Relaxed structures: P4mm BaTiO3(110) on P21/c PrCuS2(110)

3 cells of BaTiO3(110) on 1 of PrCuS2(110), with [1-1-1] along [001]; the film is strained by +2.8% and −5.0% in the plane and +0.9% along its normal. The learned potential PET-MAD placed the film on the substrate, for up to three pairs of terminations. DFT then relaxed up to 6 Å on each side of the interface, with the rest of the substrate held and the rest of the film rigid, and the same atoms of each slab alone.

The slab of P21/c PrCuS2(110) alone (20 Cu, 20 Pr and 40 S atoms), relaxed in r2SCAN+rVV10:
80
Lattice="6.86 0 0 -0.9028 9.6941 0 0 0 38.4" pbc="T T F"
S 3.755 1.749 7.192
Pr 3.606 8.677 7.994
S 1.636 6.689 8.388
S 0.263 0.211 8.509
Cu 5.529 1.841 8.53
Pr 3.429 4.346 8.485
Cu 2.15 1.399 8.715
S 5.127 6.494 8.818
Cu 0.989 8.52 9.784
S 5.338 3.29 10.228
S 1.865 3.01 10.333
S 3.088 9.385 10.553
Pr 0.276 5.461 10.655
Cu 4.43 7.469 10.798
Pr -0.065 1.038 11.28
S -0.295 7.988 11.79
S 2.981 5.969 12.097
Pr 3.684 3.226 12.634
Cu 5.11 6.456 13.107
Pr 2.432 8.585 13.209
S 6.407 4.52 13.403
S 1.719 1.294 13.482
S 5.149 1.027 13.721
Cu 1.68 5.467 13.993
Cu 1.028 3.095 14.766
S 4.42 7.535 15.038
S 0.99 7.268 15.277
S 3.161 4.042 15.356
Pr -0.627 9.671 15.551
Cu 4.458 2.106 15.652
Pr 5.862 5.335 16.12
S 6.591 2.589 16.658
S 2.977 0.596 16.919
Pr 2.803 7.544 17.457
Cu 5.11 1.078 17.925
Pr 2.432 3.207 18.026
S 5.504 8.836 18.221
S 0.816 5.61 18.3
S 4.246 5.344 18.539
Cu 1.68 0.089 18.811
Cu 0.126 7.411 19.584
S 4.42 2.157 19.856
S 0.99 1.891 20.095
S 2.259 8.358 20.174
Pr 6.233 4.293 20.369
Cu 3.555 6.423 20.47
Pr 4.959 9.651 20.938
S 5.689 6.905 21.476
S 2.074 4.912 21.737
Pr 2.803 2.166 22.274
Cu 4.207 5.395 22.743
Pr 1.529 7.524 22.844
S 5.504 3.459 23.039
S 0.816 0.232 23.118
S 3.343 9.66 23.357
Cu 0.777 4.406 23.629
Cu 0.126 2.034 24.402
S 3.517 6.474 24.674
S 0.087 6.207 24.913
S 2.259 2.981 24.991
Pr 5.331 8.61 25.186
Cu 3.555 1.045 25.288
Pr 4.978 4.277 25.745
S 5.691 1.535 26.303
S 1.15 9.218 26.575
Pr 1.887 6.509 27.093
Cu 4.221 0.038 27.557
Pr 1.518 2.053 27.727
S 4.64 7.815 27.81
S -0.049 4.502 28.002
S 3.314 4.242 28.1
Cu -0.08 8.683 28.599
S 3.5 1.018 29.527
Cu -0.339 6.121 29.64
Pr 5.219 3.169 29.81
Cu 3.111 5.667 29.828
S 0.128 0.839 29.947
S 1.539 7.307 29.857
Pr 4.121 8.528 30.354
S 4.907 5.717 31.154

The strained slab of P4mm BaTiO3(110) alone (21 Ba, 63 O and 21 Ti atoms), relaxed in r2SCAN+rVV10:
105
Lattice="6.86 0 0 -0.9028 9.6941 0 0 0 33.6" pbc="T T F"
O 4.642 1.665 7.131
O 2.053 4.895 7.131
O -0.534 8.127 7.131
Ba 0.154 0.79 8.057
Ba 4.427 4.022 8.057
Ba 1.838 7.252 8.055
Ti 3.812 0.824 8.438
O 2.196 2.45 8.367
Ti 1.224 4.054 8.438
O -0.393 5.683 8.367
Ti 5.496 7.287 8.438
O 3.88 8.913 8.366
O -0.218 3.205 9.569
O 4.054 6.437 9.569
O 1.467 9.668 9.57
O 4.593 1.594 9.86
O 2.005 4.825 9.859
O -0.583 8.057 9.86
O 0.133 0.913 11.103
Ti 5.91 2.374 11.112
O 4.406 4.145 11.102
Ti 3.322 5.606 11.111
O 1.818 7.375 11.103
Ti 0.735 8.837 11.111
Ba 2.38 2.403 11.156
Ba -0.208 5.635 11.156
Ba 4.064 8.866 11.156
O 2.559 0.058 12.504
O -0.028 3.29 12.504
O 4.244 6.521 12.504
O 4.689 1.682 12.575
O 2.101 4.913 12.575
O -0.486 8.145 12.575
Ba 0.269 0.802 13.961
Ti 3.773 0.76 13.959
O 2.278 2.533 13.964
Ti 1.185 3.991 13.959
Ba 4.541 4.034 13.961
O -0.309 5.765 13.964
Ti 5.458 7.223 13.959
Ba 1.953 7.265 13.961
O 3.963 8.996 13.964
O 2.545 0.059 15.385
O 4.681 1.676 15.382
O -0.042 3.291 15.385
O 2.094 4.907 15.382
O 4.23 6.522 15.385
O -0.494 8.139 15.382
O 0.142 0.918 16.799
Ba 2.405 2.418 16.796
Ti 5.909 2.376 16.794
O 4.415 4.149 16.799
Ba -0.183 5.649 16.796
Ti 3.321 5.607 16.794
O 1.827 7.38 16.799
Ti 0.734 8.838 16.794
Ba 4.09 8.88 16.796
O 2.545 0.06 18.217
O 4.681 1.675 18.221
O -0.043 3.292 18.217
O 2.094 4.906 18.221
O 4.23 6.523 18.217
O -0.494 8.138 18.221
Ba 0.269 0.802 19.632
Ti 3.773 0.76 19.629
O 2.278 2.533 19.635
Ti 1.185 3.991 19.629
Ba 4.541 4.034 19.632
O -0.309 5.765 19.635
Ti 5.458 7.223 19.629
Ba 1.953 7.265 19.632
O 3.963 8.996 19.635
O 2.545 0.059 21.056
O 4.681 1.676 21.053
O -0.042 3.291 21.056
O 2.094 4.907 21.053
O 4.23 6.522 21.056
O -0.494 8.139 21.053
Ba 2.397 2.408 22.435
Ba -0.191 5.639 22.435
Ba 4.082 8.87 22.435
O 0.146 0.925 22.487
Ti 5.919 2.383 22.483
O 4.419 4.157 22.487
Ti 3.332 5.614 22.483
O 1.831 7.388 22.487
Ti 0.744 8.845 22.483
O 4.617 1.612 23.753
O 2.029 4.844 23.753
O -0.558 8.075 23.753
O -0.199 3.228 24.009
O 4.074 6.459 24.009
O 1.486 9.691 24.009
Ti 3.826 0.827 25.159
O 2.2 2.456 25.242
Ti 1.239 4.059 25.159
O -0.387 5.688 25.242
Ti 5.511 7.29 25.159
O 3.885 8.919 25.242
Ba 0.163 0.793 25.548
Ba 4.436 4.024 25.548
Ba 1.848 7.255 25.548
O 4.643 1.668 26.479
O 2.055 4.899 26.479
O -0.533 8.131 26.479
